Relaxed surfaces of Zr4BN2 (C2/m)

Miller indices refer to the conventional cell with roughly a = 10.9 Å, b = 3.3 Å, c = 5.7 Å, beta = 100.0°. A slab's termination, or an adsorbate's site, needn't be the most stable one. Unless it was free, the lattice is the bulk crystal's, which may come from another functional.

A (31-1) slab (4 B, 8 N and 16 Zr atoms), relaxed in RPBE:
28
Lattice="6.6281 0 0 3.2472 6.7203 0 0 0 22.2763" pbc="T T F"
B 8.257 5.049 7.464
N 1.627 1.735 7.573
N 4.954 1.659 7.562
Zr 3.345 0.102 7.651
Zr 6.544 0.135 7.676
Zr 3.23 3.302 7.748
Zr 6.65 3.253 7.74
B 3.305 0.004 9.922
Zr 4.929 1.752 9.938
Zr 1.652 1.73 9.982
N 3.256 3.346 9.951
N 6.59 3.381 9.955
Zr 4.958 4.95 10.034
Zr 8.202 4.997 9.954
Zr 3.215 3.432 12.243
Zr 6.6 3.385 12.323
N 4.918 5.035 12.326
N 8.212 5 12.322
Zr 3.244 6.63 12.338
Zr 6.521 6.652 12.295
B 1.621 1.657 12.354
Zr 4.944 5.08 14.528
Zr 8.152 5.129 14.536
Zr 5.011 1.526 14.6
Zr 1.582 1.559 14.625
N 6.601 0.002 14.715
N 6.547 6.647 14.703
B 6.544 3.333 14.813

A (31-1) slab with CO added as an adsorbate (4 B, 1 C, 8 N, 1 O and 16 Zr atoms), relaxed in RPBE with the first 14 atoms held:
30
Lattice="6.6281 0 0 3.2472 6.7203 0 0 0 22.2763" pbc="T T F"
B 8.257 5.049 6.214
N 1.627 1.735 6.323
N 4.954 1.659 6.312
Zr 3.345 0.102 6.401
Zr 6.544 0.135 6.426
Zr 3.23 3.302 6.498
Zr 6.65 3.253 6.49
B 3.305 0.004 8.672
Zr 1.652 1.73 8.732
Zr 4.929 1.752 8.688
N 3.256 3.346 8.701
N 6.59 3.381 8.705
Zr 8.202 4.997 8.704
Zr 4.958 4.95 8.784
Zr 6.602 3.398 11.036
Zr 6.518 6.645 11.049
B 1.614 1.651 11.092
Zr 3.216 3.427 11.058
N 4.911 5.028 11.108
N 8.208 4.99 11.108
Zr 3.262 6.619 11.106
N 6.526 0.054 13.295
Zr 1.587 1.584 13.341
Zr 4.886 1.573 13.375
Zr 4.898 4.998 13.361
Zr 8.21 5.033 13.376
N 6.541 6.604 13.424
B 6.523 3.307 13.5
C 3.223 3.256 13.606
O 3.234 4.293 14.609
